Relaxed structures: Pnma CoB(210) on Fm-3m Cu(100)

2 cells of CoB(210) on 10 of Cu(100), with [1-20] along [01-2]; the film is strained by +2.9% and +0.5% in the plane and −1.0% along its normal. The learned potential PET-MAD placed the film on the substrate, for up to three pairs of terminations. DFT then relaxed up to 6 Å on each side of the interface, with the rest of the substrate held and the rest of the film rigid, and the same atoms of each slab alone.

The interface (48 B, 48 Co and 70 Cu atoms), relaxed in r2SCAN+rVV10:
166
Lattice="2.5239 7.5718 0 -7.5718 2.5239 0 0 0 35.84" pbc="T T F"
Cu -5.048 2.523 6.648
Cu -2.524 2.523 6.648
Cu 0 2.523 6.648
Cu -5.048 5.047 6.648
Cu -2.524 5.047 6.648
Cu 0 5.047 6.648
Cu -5.048 7.571 6.648
Cu -2.524 7.57 6.648
Cu 0 7.57 6.648
Cu 2.524 7.571 6.648
Cu -1.263 1.261 8.366
Cu -6.311 3.785 8.366
Cu -3.787 3.785 8.366
Cu -1.263 3.784 8.366
Cu 1.261 3.784 8.366
Cu -3.787 6.308 8.366
Cu -1.263 6.308 8.366
Cu 1.261 6.308 8.366
Cu -3.787 8.832 8.366
Cu -1.263 8.832 8.366
Cu 0.001 0.001 10.143
Cu -5.047 2.525 10.143
Cu -2.523 2.525 10.143
Cu 0.001 2.525 10.143
Cu -5.047 5.049 10.143
Cu -2.523 5.049 10.143
Cu 0.001 5.049 10.143
Cu -5.047 7.573 10.143
Cu -2.523 7.573 10.143
Cu 0.001 7.573 10.143
Cu -3.786 1.262 11.897
Cu -1.262 1.262 11.897
Cu -6.31 3.786 11.897
Cu -3.786 3.786 11.897
Cu -1.262 3.786 11.897
Cu 1.262 3.786 11.897
Cu -3.786 6.31 11.897
Cu -1.262 6.31 11.897
Cu 1.262 6.31 11.897
Cu -3.786 8.834 11.897
Cu -7.557 2.535 13.7
Cu -5.053 2.521 13.707
Cu -2.505 2.515 13.677
Cu 0.016 2.52 13.696
Cu -5.034 5.028 13.698
Cu -2.521 5.048 13.676
Cu 0.01 5.062 13.69
Cu -5.036 7.58 13.693
Cu -2.556 7.579 13.692
Cu 0.01 7.573 13.687
Cu -6.257 6.324 15.431
Cu -1.334 6.332 15.437
Cu -1.26 8.818 15.436
Cu -1.233 1.268 15.51
Cu -6.301 3.765 15.536
Cu -3.704 3.764 15.47
Cu -1.234 3.789 15.458
Cu -3.795 6.268 15.534
Cu 1.305 6.365 15.488
Cu -3.84 8.831 15.562
Cu 0.014 5.181 17.082
Cu -4.903 2.469 17.181
Cu 0.157 2.695 17.246
Cu -0.17 7.566 17.212
Cu -2.38 2.465 17.305
Cu -4.945 4.912 17.28
Cu -2.706 7.546 17.305
Cu -2.38 4.954 17.376
Cu -5.192 7.395 17.415
Cu -0.097 0.123 17.478
B -4.375 3.651 18.976
B -0.227 6.428 18.995
B -0.639 2.359 19.061
B -3.974 7.763 19.056
Co 0.064 4.333 19.245
Co -3.716 5.739 19.225
Co -2.045 0.925 19.267
Co -5.877 2.106 19.271
Co -6.109 4.677 19.51
Co 1.769 6.26 19.525
B -0.037 0.701 19.638
B -3.84 1.998 19.59
Co -2.349 3.468 19.555
B -1.652 5.456 19.601
B -5.448 6.739 19.625
Co -1.926 7.535 19.581
B -1.004 4.276 20.936
B -4.794 5.54 20.909
B 1.255 7.722 20.939
B -2.527 9.001 20.943
Co -0.645 2.187 21.081
Co -4.444 3.449 21.06
Co -0.283 6.253 21.068
Co -4.072 7.543 21.081
Co -3.067 1.257 21.483
Co -6.849 2.515 21.499
Co 1.083 4.072 21.487
Co -2.704 5.334 21.468
B -2.378 3.264 21.632
B -6.152 4.519 21.618
B 1.733 6.09 21.625
B -2.042 7.356 21.636
B -1.73 2.041 22.855
B -5.509 3.308 22.854
B 0.493 5.511 22.856
B -3.292 6.766 22.851
Co -1.034 4.056 23.012
Co -4.817 5.316 23.006
Co 1.144 7.534 23.014
Co -2.642 8.795 23.016
Co 0.336 1.849 23.401
Co -3.45 3.111 23.401
Co -1.275 6.587 23.403
Co -5.061 7.849 23.403
B 0.989 3.877 23.559
B -2.797 5.139 23.559
B -0.582 8.602 23.558
B -4.367 9.864 23.558
B -0.254 3.278 24.779
B -4.04 4.54 24.779
B 0.055 7.385 24.78
B -3.731 8.647 24.78
Co -1.775 1.829 24.935
Co -5.561 3.091 24.935
Co 0.398 5.304 24.937
Co -3.388 6.566 24.937
Co -2.001 4.389 25.349
Co -5.787 5.651 25.349
Co 2.117 7.223 25.349
Co -1.669 8.485 25.349
B 0.243 1.666 25.481
B -3.543 2.928 25.481
B -1.311 6.391 25.482
B -5.097 7.653 25.482
B -0.981 1.107 26.734
B -4.767 2.369 26.734
B -0.67 5.209 26.735
B -4.455 6.471 26.735
Co -0.344 3.11 26.837
Co -4.13 4.372 26.837
Co 0.024 7.195 26.837
Co -3.762 8.457 26.837
Co -2.728 2.215 27.247
Co -6.514 3.477 27.247
Co 1.394 5.05 27.248
Co -2.392 6.312 27.248
B -2.029 4.189 27.418
B -5.814 5.451 27.418
B 2.018 7.048 27.417
B -1.768 8.31 27.417
Co -1.044 0.973 28.758
Co -4.83 2.235 28.758
B -1.379 3.045 28.823
B -5.165 4.307 28.823
Co -0.698 5.066 28.759
Co -4.484 6.328 28.759
B 0.811 6.522 28.825
B -2.975 7.784 28.825
Co 0.713 2.888 29.061
Co -3.073 4.15 29.061
Co -0.956 7.652 29.06
Co -4.741 8.914 29.06
B -2.825 2.035 29.279
B -6.611 3.297 29.279
B 1.36 4.845 29.278
B -2.426 6.107 29.278

The strained slab of Pnma CoB(210) alone (48 B and 48 Co atoms), relaxed in r2SCAN+rVV10:
96
Lattice="2.5239 7.5718 0 -7.5718 2.5239 0 0 0 24" pbc="T T F"
B -0.562 2.418 6.911
B -4.348 3.68 6.911
B -0.172 6.495 6.911
B -3.958 7.757 6.911
Co -2.025 0.892 7.096
Co -5.811 2.154 7.096
Co 0.083 4.396 7.096
Co -3.703 5.658 7.096
B -0.016 0.746 7.375
B -3.802 2.008 7.375
Co -2.291 3.458 7.4
Co -6.077 4.72 7.4
B -1.612 5.485 7.376
Co 1.835 6.29 7.401
B -5.398 6.747 7.375
Co -1.951 7.551 7.401
B -0.954 4.322 8.757
B -4.74 5.584 8.757
B 1.284 7.782 8.757
B -2.502 9.044 8.757
Co -0.618 2.219 8.921
Co -4.404 3.481 8.921
Co -0.247 6.302 8.922
Co -4.032 7.564 8.922
Co -3.036 1.31 9.307
Co -6.821 2.572 9.307
Co 1.142 4.125 9.306
Co -2.644 5.387 9.306
B -2.338 3.304 9.451
B -6.124 4.566 9.451
B 1.781 6.137 9.452
B -2.005 7.399 9.452
B -1.696 2.091 10.691
B -5.482 3.353 10.691
B 0.538 5.553 10.691
B -3.248 6.815 10.691
Co -0.993 4.103 10.836
Co -4.779 5.365 10.836
Co 1.183 7.584 10.837
Co -2.602 8.846 10.837
Co 0.376 1.898 11.234
Co -3.41 3.16 11.234
Co -1.236 6.636 11.236
Co -5.022 7.898 11.236
B -3.066 1.079 11.39
B -6.852 2.341 11.39
B 1.029 3.925 11.391
B -2.757 5.187 11.391
B -0.214 3.327 12.611
B -4 4.589 12.611
B 0.095 7.434 12.612
B -3.691 8.696 12.612
Co -1.736 1.877 12.767
Co -5.522 3.139 12.767
Co 0.438 5.353 12.769
Co -3.348 6.615 12.769
Co -1.962 4.437 13.181
Co -5.747 5.699 13.181
Co 2.157 7.271 13.181
Co -1.629 8.533 13.181
B 0.283 1.714 13.313
B -3.503 2.976 13.313
B -1.272 6.44 13.314
B -5.058 7.702 13.314
B -0.942 1.156 14.566
B -4.728 2.418 14.566
B -0.63 5.258 14.568
B -4.416 6.52 14.568
Co -0.304 3.159 14.669
Co -4.09 4.421 14.669
Co 0.063 7.243 14.669
Co -3.722 8.505 14.669
Co -2.688 2.264 15.079
Co -6.474 3.526 15.079
Co 1.434 5.099 15.08
Co -2.352 6.361 15.08
B 2.058 7.096 15.249
B -1.728 8.358 15.249
B -1.989 4.238 15.25
B -5.775 5.5 15.25
Co -1.004 1.022 16.59
Co -4.79 2.284 16.59
Co -0.658 5.114 16.591
Co -4.444 6.376 16.591
B -1.339 3.093 16.655
B -5.125 4.355 16.655
B 0.851 6.57 16.657
B -2.935 7.832 16.657
Co 0.753 2.937 16.893
Co -3.033 4.199 16.893
Co -0.916 7.701 16.892
Co -4.702 8.963 16.892
B -2.785 2.084 17.111
B -6.571 3.346 17.111
B 1.399 4.894 17.11
B -2.387 6.156 17.11
